Relaxed structures: Fm-3m NiSi2(111) on P3221 CaIr2P2(0001)

6 cells of NiSi2(111) on 2 of CaIr2P2(0001), with [1-21] along [2-1-10]; the film is strained by +0.1% and +0.1% in the plane and +0.1% along its normal. The learned potential PET-MAD placed the film on the substrate, for up to three pairs of terminations. DFT then relaxed up to 6 Å on each side of the interface, with the rest of the substrate held and the rest of the film rigid, and the same atoms of each slab alone.

The interface (24 Ca, 48 Ir, 24 Ni, 48 P and 48 Si atoms), relaxed in r2SCAN+rVV10:
192
Lattice="-3.2948 5.7067 0 -9.8844 -5.7067 0 0 0 53.76" pbc="T T F"
Ir -11.104 -2.972 7.209
P -1.882 0.636 7.529
P -8.313 1.041 7.54
Ca -8.017 -2.195 7.946
Ca -4.445 3.361 7.941
Ir -9.51 -4.88 8.027
Ir -6.178 0.77 8.027
P -5.222 -1.335 8.06
P -11.655 -1.132 8.171
Ir -3.427 -0.128 9.014
Ir -9.871 0.21 8.986
P -5.03 1.239 9.941
P -8.36 -4.424 9.951
Ca -1.343 2.248 10.213
Ca -7.811 2.359 10.234
Ir -12.7 -0.795 10.274
Ir -6.114 -0.818 10.263
P -1.86 -0.685 10.515
P -8.451 -0.6 10.502
Ir -8.216 -2.727 11.403
Ir -4.866 2.913 11.411
P -6.229 -1.939 12.285
P -2.935 3.768 12.285
Ca -10.569 0 12.586
Ir -7.486 0 12.586
Ca -3.98 0 12.586
Ir -0.897 0 12.586
P -9.524 -3.768 12.888
P -6.229 1.939 12.888
Ir -8.185 2.764 13.76
Ir -1.596 2.764 13.76
P -8.449 0.658 14.631
P -1.859 0.658 14.631
Ir -9.436 -4.93 14.933
Ca -7.894 -2.26 14.933
Ir -6.141 0.777 14.933
Ca -4.6 3.447 14.933
P -11.68 -1.281 15.234
P -5.09 -1.281 15.234
Ir -9.988 0 16.106
Ir -3.398 0 16.106
P -8.385 -4.425 16.978
P -5.09 1.281 16.978
Ir -6.141 -0.777 17.28
Ca -7.894 2.26 17.28
Ca -1.305 2.26 17.28
Ir -2.846 4.93 17.28
P -8.449 -0.658 17.581
P -1.859 -0.658 17.581
Ir -8.185 -2.764 18.453
Ir -4.89 2.943 18.453
P -6.229 -1.939 19.325
P -2.935 3.768 19.325
Ca -10.569 0 19.627
Ir -7.486 0 19.627
Ca -3.98 0 19.627
Ir -0.897 0 19.627
P -9.524 -3.768 19.928
P -6.229 1.939 19.928
Ir -8.185 2.764 20.8
Ir -1.596 2.764 20.8
P -8.449 0.658 21.672
P -1.859 0.658 21.672
Ir -9.436 -4.93 21.973
Ca -7.894 -2.26 21.973
Ir -6.141 0.777 21.973
Ca -4.6 3.447 21.973
P -11.68 -1.281 22.275
P -5.09 -1.281 22.275
Ir -9.988 0 23.147
Ir -3.398 0 23.147
P -8.385 -4.425 24.018
P -5.09 1.281 24.018
Ir -6.141 -0.777 24.32
Ca -7.894 2.26 24.32
Ca -1.305 2.26 24.32
Ir -2.846 4.93 24.32
P -8.449 -0.658 24.622
P -1.859 -0.658 24.622
Ir -8.185 -2.764 25.493
Ir -4.89 2.943 25.493
P -6.229 -1.939 26.365
P -2.935 3.768 26.365
Ca -10.569 0 26.667
Ir -7.486 0 26.667
Ca -3.98 0 26.667
Ir -0.897 0 26.667
P -9.524 -3.768 26.968
P -6.229 1.939 26.968
Ir -8.185 2.764 27.84
Ir -1.596 2.764 27.84
P -8.449 0.658 28.712
P -1.859 0.658 28.712
Ir -9.436 -4.93 29.014
Ca -7.894 -2.26 29.014
Ir -6.141 0.777 29.014
Ca -4.6 3.447 29.014
P -11.641 -1.269 29.334
P -5.085 -1.287 29.31
Ir -3.354 -0.078 30.203
Ir -9.96 0.036 30.222
P -8.418 -4.406 31.024
P -5.023 1.264 31.015
Ca -1.415 2.233 31.345
Ca -7.763 2.27 31.322
Ir -12.714 -0.772 31.384
Ir -6.117 -0.789 31.364
P -1.803 -0.663 31.724
P -8.398 -0.544 31.746
Ir -8.302 -2.708 32.441
Ir -4.732 2.924 32.466
P -6.255 -2.208 33.289
Ca -4.004 -0.201 33.523
Ca -10.636 0.122 33.54
P -2.81 3.707 33.505
Ir -0.827 -0.025 33.796
P -9.732 -3.68 33.88
Ir -7.188 -0.169 33.913
P -6.109 1.909 33.926
Ir -8.199 2.444 34.742
Si -5.93 -1.417 35.761
Si -8.903 0.254 35.772
Si -2.285 0.32 35.768
Si -2.4 4.078 35.803
Si -9.018 -3.427 35.958
Si -5.604 2.255 36.039
Ni -6.83 -3.449 36.647
Ni -3.562 -1.565 36.565
Ni -10.115 -1.511 36.637
Ni -0.174 0.276 36.62
Ni -6.827 0.396 36.712
Ni -3.432 2.207 36.668
Si -11.155 -3.49 37.316
Si -11.19 0.347 37.344
Si -4.592 0.315 37.316
Si -4.609 4.14 37.295
Si -7.918 -1.542 37.371
Si -7.946 2.267 37.398
Si -6.813 -3.498 38.91
Si -10.119 -1.575 38.909
Si -3.542 -1.598 38.872
Si -0.203 0.302 38.905
Si -3.496 2.208 38.924
Si -6.816 0.314 38.957
Ni -7.915 -1.594 39.692
Ni -11.21 0.313 39.714
Ni -4.618 0.303 39.681
Ni -7.913 2.206 39.722
Ni -1.299 2.203 39.678
Ni -4.634 4.108 39.655
Si -2.417 0.306 40.446
Si -2.425 4.105 40.442
Si -9.007 -3.498 40.467
Si -5.713 -1.595 40.46
Si -9.015 0.304 40.464
Si -5.71 2.208 40.454
Si -7.902 -1.616 42.021
Si -11.196 0.286 42.021
Si -4.607 0.286 42.021
Si -7.902 2.189 42.021
Si -1.312 2.189 42.021
Si -4.607 4.091 42.021
Ni -9.001 -3.517 42.77
Ni -5.706 -1.615 42.77
Ni -9.001 0.287 42.77
Ni -2.411 0.287 42.77
Ni -5.706 2.19 42.77
Ni -2.411 4.092 42.77
Si -6.803 -3.518 43.565
Si -10.098 -1.616 43.565
Si -3.508 -1.616 43.565
Si -6.803 0.287 43.565
Si -0.214 0.287 43.565
Si -3.508 2.189 43.565
Si -9.002 -3.513 45.134
Si -5.707 -1.611 45.134
Si -9.002 0.291 45.134
Si -2.413 0.291 45.134
Si -5.707 2.193 45.134
Si -2.413 4.096 45.134
Ni -6.807 -3.512 45.851
Ni -10.101 -1.61 45.851
Ni -3.512 -1.61 45.851
Ni -6.807 0.292 45.851
Ni -0.217 0.292 45.851
Ni -3.512 2.194 45.851
Si -7.904 -1.609 46.612
Si -11.198 0.293 46.612
Si -4.609 0.293 46.612
Si -7.904 2.195 46.612
Si -1.314 2.195 46.612
Si -4.609 4.098 46.612

The strained slab of Fm-3m NiSi2(111) alone (24 Ni and 48 Si atoms), relaxed in r2SCAN+rVV10:
72
Lattice="-3.2948 5.7067 0 -9.8844 -5.7067 0 0 0 24" pbc="T T F"
Si -9.002 -3.539 6.677
Si -5.708 -1.637 6.677
Si -9.002 0.265 6.677
Si -2.413 0.265 6.677
Si -5.708 2.167 6.677
Si -2.413 4.07 6.677
Ni -6.809 -3.534 7.388
Ni -10.104 -1.632 7.388
Ni -3.514 -1.632 7.388
Ni -6.809 0.27 7.388
Ni -0.219 0.27 7.388
Ni -3.514 2.173 7.388
Si -7.908 -1.63 8.082
Si -11.203 0.273 8.082
Si -4.614 0.273 8.082
Si -7.908 2.175 8.082
Si -1.319 2.175 8.082
Si -4.614 4.077 8.082
Si -6.806 -3.538 9.668
Si -10.101 -1.636 9.668
Si -3.511 -1.636 9.668
Si -6.806 0.266 9.668
Si -0.217 0.266 9.668
Si -3.511 2.168 9.668
Ni -7.904 -1.637 10.444
Ni -11.199 0.266 10.444
Ni -4.609 0.266 10.444
Ni -7.904 2.168 10.444
Ni -1.314 2.168 10.444
Ni -4.609 4.07 10.444
Si -9.002 -3.539 11.214
Si -5.707 -1.637 11.214
Si -9.002 0.265 11.214
Si -2.413 0.266 11.214
Si -5.707 2.168 11.214
Si -2.413 4.07 11.214
Si -7.898 -1.647 12.778
Si -11.193 0.255 12.778
Si -4.603 0.255 12.778
Si -7.898 2.157 12.778
Si -1.308 2.157 12.778
Si -4.603 4.059 12.778
Ni -8.997 -3.549 13.527
Ni -5.702 -1.646 13.527
Ni -8.997 0.256 13.527
Ni -2.408 0.256 13.527
Ni -5.702 2.158 13.527
Ni -2.407 4.06 13.527
Si -6.799 -3.549 14.321
Si -10.094 -1.647 14.321
Si -3.505 -1.647 14.321
Si -6.799 0.255 14.321
Si -0.21 0.255 14.321
Si -3.505 2.157 14.321
Si -8.998 -3.545 15.89
Si -5.704 -1.643 15.89
Si -8.998 0.26 15.89
Si -2.409 0.26 15.89
Si -5.704 2.162 15.89
Si -2.409 4.064 15.89
Ni -6.803 -3.544 16.608
Ni -10.098 -1.642 16.608
Ni -3.508 -1.642 16.608
Ni -6.803 0.261 16.608
Ni -0.213 0.261 16.608
Ni -3.508 2.163 16.608
Si -7.9 -1.641 17.368
Si -11.195 0.262 17.368
Si -4.605 0.262 17.368
Si -7.9 2.164 17.368
Si -1.31 2.164 17.368
Si -4.605 4.066 17.368
